Relaxed crystal structures

BaSm2WON4 (I4/mcm), relaxed in r2SCAN:
{"group": "I4/mcm", "cell": {"a": 6.971, "c": 11.404}, "sites": [["Ba", "4a", 0, 0, 0.25], ["Sm", "8h", 0.1807, 0.6807, 0], ["W", "4b", 0, 0.5, 0.25], ["O", "4c", 0, 0, 0], ["N", "16l", 0.3566, 0.8566, 0.1434]]}

Ba2SmGaS5 (Ima2), relaxed in r2SCAN:
{"group": "Ima2", "cell": {"a": 13.594, "b": 8.246, "c": 8.107}, "sites": [["Ba", "4a", 0, 0, 0], ["Ga", "4a", 0, 0, 0.4989], ["Sm", "4b", 0.25, 0.1682, 0.6694], ["Ba", "4b", 0.25, 0.8439, 0.3393], ["S", "4b", 0.25, 0.0272, 1.0006], ["S", "8c", 0.105, 0.1643, 0.3583], ["S", "8c", 0.1117, 0.8777, 0.6576]]}

BaSrSmGaS5 (Ima2), relaxed in r2SCAN:
{"group": "Ima2", "cell": {"a": 13.53, "b": 8.042, "c": 7.966}, "sites": [["Ba", "4a", 0, 0, 0], ["Ga", "4a", 0, 0, 0.4988], ["Sm", "4b", 0.25, 0.164, 0.6629], ["Sr", "4b", 0.25, 0.84, 0.3369], ["S", "4b", 0.25, 0.0191, -0.0012], ["S", "8c", 0.109, 0.1585, 0.3553], ["S", "8c", 0.1127, 0.8654, 0.6518]]}

BaSrSmAgO5 (Pmc21), relaxed in r2SCAN:
{"group": "Pmc2_1", "cell": {"a": 5.959, "b": 6.813, "c": 6.781}, "sites": [["Ba", "2a", 0, 0.7455, 0], ["Ag", "2a", 0, 0.7615, 0.5034], ["Sm", "2b", 0.5, 0.9253, 0.6784], ["Sr", "2b", 0.5, 0.5762, 0.3301], ["O", "2b", 0.5, 0.7703, 1.0046], ["O", "4c", 0.2408, 0.9044, 0.3642], ["O", "4c", 0.239, 0.6274, 0.6503]]}

NaBa2Sm3Ag2O10 (Amm2), relaxed in r2SCAN:
{"group": "Amm2", "cell": {"a": 5.919, "b": 9.473, "c": 9.376}, "sites": [["Ba", "4d", 0, 0.2389, 0.249], ["Na", "2b", 0.5, 0, 0.1817], ["Sm", "2b", 0.5, 0, 0.836], ["Sm", "4e", 0.5, 0.3239, 0.0016], ["Ag", "2a", 0, 0, 0.9942], ["Ag", "2a", 0, 0, 0.5064], ["O", "4e", 0.5, 0.262, 0.2506], ["O", "8f", 0.2372, 0.1458, 0.9907], ["O", "4c", 0.2484, 0, 0.3672], ["O", "4c", 0.2494, 0, 0.6455]]}

BaCaSmAgO5 (Pmc21), relaxed in r2SCAN:
{"group": "Pmc2_1", "cell": {"a": 5.905, "b": 6.66, "c": 6.658}, "sites": [["Ba", "2a", 0, 0.7415, 0], ["Ag", "2a", 0, 0.7534, 0.4988], ["Sm", "2b", 0.5, 0.9201, 0.67], ["Ca", "2b", 0.5, 0.5731, 0.3186], ["O", "2b", 0.5, 0.7617, -0.0026], ["O", "4c", 0.244, 0.8966, 0.3575], ["O", "4c", 0.2447, 0.6143, 0.6424]]}

TlBa2SmO5 (Pnma), relaxed in r2SCAN:
{"group": "Pnma", "cell": {"a": 6.342, "b": 16.845, "c": 6.424}, "sites": [["Ba", "8d", 0.474, 0.1144, 0.0053], ["Sm", "4a", 0, 0, 0], ["Tl", "4c", 0.9724, 0.25, 0.9555], ["O", "8d", 0.2862, 0.9804, 0.2145], ["O", "8d", 0.0361, 0.1376, 0.084], ["O", "4c", 0.637, 0.25, 0.8539]]}
